Relaxed structures: amorphous La51Ta49 oxide

A learned potential made each cell by melting and quenching, and DFT then relaxed it at 0 K.

A cell of the glass, with its volume free (La18O67Ta16), relaxed in r2SCAN+rVV10:
101
Lattice="11.4015 0 0 0 11.4015 0 0 0 11.4015" pbc="T T T"
Ta 10.943 3.149 0.017
O 4.634 3.727 0.042
O 10.42 5.097 0.024
O 0.283 7.964 0.134
O 2.645 6.241 0.379
O 2.565 1.464 0.849
La 6.739 8.168 1.05
O 7.038 10.488 0.979
O 9.589 2.662 1.229
O 10.393 11.003 1.252
Ta 1.718 4.864 1.576
La 8.521 4.962 1.553
O 5.924 5.73 1.716
O 9.223 7.459 1.66
La 2.24 8.216 1.652
Ta 5.159 3.765 1.843
O 6.97 3.258 1.906
La 8.006 1.144 2.035
O 0.505 3.46 2.006
O 4.864 1.856 2.387
O 3.235 4.192 2.354
Ta 3.079 0.896 2.503
O 4.457 7.759 2.507
O 1.03 6.273 2.637
O 3.58 10.51 2.667
O 1.121 0.47 3.018
Ta 10.926 10.772 2.961
O 0.605 9.185 3.136
O 6.768 8.1 3.443
O 9.101 5.387 3.615
Ta 5.362 6.429 3.647
O 9.407 9.528 3.587
O 9.788 0.735 3.752
O 5.215 4.484 3.82
La 10.499 7.313 3.869
O 7.171 11.174 4.082
O 3.036 1.782 4.206
O 7.867 2.356 4.475
Ta 7.768 9.376 4.511
La 0.757 2.25 4.624
La 3.985 9.346 4.616
La 5.413 2.026 4.887
O 3.98 6.902 4.873
O 6.494 6.244 5.237
La 8.407 4.475 5.521
Ta 8.653 0.985 5.618
O 1.9 4.25 5.685
O 8.482 8.011 5.671
O 6.039 9.062 5.803
O 10.563 6.11 5.881
O 4.54 11.314 5.912
O 10.742 3.514 5.975
O 10.464 0.776 6.062
O 11.396 8.666 6.206
O 8.305 10.477 6.232
O 5.807 3.579 6.528
O 2.552 9.795 6.477
O 6.724 0.864 6.558
Ta 0.416 4.981 6.611
La 4 5.065 6.627
O 1.707 1.318 6.788
Ta 6.862 7.278 6.867
O 8.635 2.345 7.093
O 1.653 6.562 7.215
Ta 6.28 10.503 7.209
Ta 3.155 0.295 7.319
Ta 1.444 8.477 7.296
O 8.097 6.014 7.402
O 5.341 6.672 7.787
O 7.193 8.835 7.995
La 9.642 9.177 7.956
O 4.181 1.681 8.096
La 10.844 1.869 8.111
O 4.66 10.231 8.165
O 0.136 4.509 8.415
La 6.588 2.413 8.489
O 0.533 8.893 8.825
O 10.399 11.165 8.793
O 7.01 11.205 8.914
O 3.382 4.754 8.96
O 2.413 11.101 9.02
O 3.02 8.125 9.06
La 8.907 5.084 9.374
O 10.22 6.997 9.403
O 6.651 4.442 9.472
La 1.261 6.233 9.814
Ta 3.667 9.686 9.896
O 9.689 2.981 9.952
La 4.993 5.805 10.121
La 2.958 2.421 10.212
O 0.517 1.727 10.456
O 4.55 0.176 10.591
O 9.308 9.296 10.617
La 0.235 10.646 10.604
O 5.325 9.045 10.679
Ta 6.359 11.188 10.739
O 7.969 6.642 10.998
O 6.987 1.457 11.057
O 1.377 4.111 11.122
Ta 9.837 7.652 11.214
O 2.458 9.755 11.324

A cell of the glass, with its volume free (La18O67Ta16), relaxed in r2SCAN+rVV10:
101
Lattice="11.4929 0 0 0 11.4929 0 0 0 11.4929" pbc="T T T"
O 5.927 3.936 0.177
La 10.955 8.253 0.292
O 1.736 3.801 0.643
O 8.652 8.189 0.594
O 5.072 10.28 0.58
Ta 4.552 8.441 0.939
Ta 8.827 1.12 1.026
O 0.971 6.473 1.047
O 4.465 6.377 1.126
O 4.27 2.13 1.17
O 1.978 0.89 1.365
O 7.426 5.727 1.38
O 8.246 2.771 1.614
O 8.57 10.697 1.63
O 10.561 4.175 1.751
O 0.337 9.986 1.938
Ta 0.715 4.937 2
O 10.516 0.996 2.08
Ta 2.686 2.678 2.109
Ta 8.247 7.243 2.182
La 6.11 3.5 2.53
O 10.096 7.121 2.463
O 6.969 8.684 2.563
Ta 0.717 0.104 2.654
O 4.12 8.858 2.723
La 4.375 11.324 2.688
O 6.653 0.763 2.79
O 2.588 4.592 2.918
O 1.064 2.388 3.139
Ta 7.594 10.579 3.314
O 3.783 2.203 3.608
O 0.471 5.503 3.838
O 2.251 11.164 3.875
La 10.05 2.71 3.96
O 5.941 5.28 4.144
O 8.004 6.692 4.13
O 7.733 3.255 4.203
O 8.914 9.307 4.288
O 5.956 10.323 4.251
O 8.681 0.303 4.425
O 11.337 0.366 4.504
La 5.631 7.775 4.45
O 3.423 7.05 4.687
Ta 2.263 5.6 4.767
La 10.334 7.019 4.873
O 0.002 9.179 5.086
Ta 10.14 10.508 5.173
Ta 7.474 4.939 5.304
La 2.049 1.826 5.359
O 9.455 4.824 5.456
La 6.664 1.451 5.629
O 0.055 2.898 5.615
La 2.373 9.263 5.737
O 2.738 4.22 5.813
O 1.152 6.61 6.027
O 6.434 3.64 6.332
O 4.324 1.269 6.393
O 4.847 8.991 6.383
O 7.005 11.008 6.811
O 7.269 6.048 6.888
O 8.7 1.993 6.986
O 9.773 10.463 6.956
La 11.249 4.2 7.313
O 2.525 11.02 7.34
O 10.543 6.762 7.444
Ta 5.841 9.937 7.663
O 2.565 8.089 7.779
O 1.913 2.249 7.906
O 0.291 9.275 8.018
Ta 3.425 1.174 8.094
Ta 0.851 7.27 8.065
La 5.948 4.394 8.362
O 10.907 0.927 8.566
O 1.337 5.504 8.645
O 6.864 8.816 8.732
Ta 8.992 1.803 8.779
La 8.666 7.112 8.824
Ta 10.495 10.503 8.835
O 4.631 2.514 8.852
O 4.896 11.046 8.874
O 10.146 3.391 9.155
O 8.692 11.413 9.237
O 7.454 2.703 9.473
La 2.381 9.812 9.51
O 9.612 9.097 9.816
O 4.601 5.695 9.935
O 2.845 0.692 9.968
O 7.289 5.619 9.994
O 0.977 7.717 9.951
O 0.292 10.724 10.323
La 0.746 1.613 10.355
O 9.99 6.223 10.538
La 2.434 5.988 10.708
La 5.381 1.524 10.75
La 7.457 9.825 10.937
O 9.823 1.711 11.047
La 9.053 4.319 11.197
O 3.082 8.371 11.32
O 7.336 0.629 11.429
Ta 5.868 5.813 11.356
O 6.101 7.84 11.375
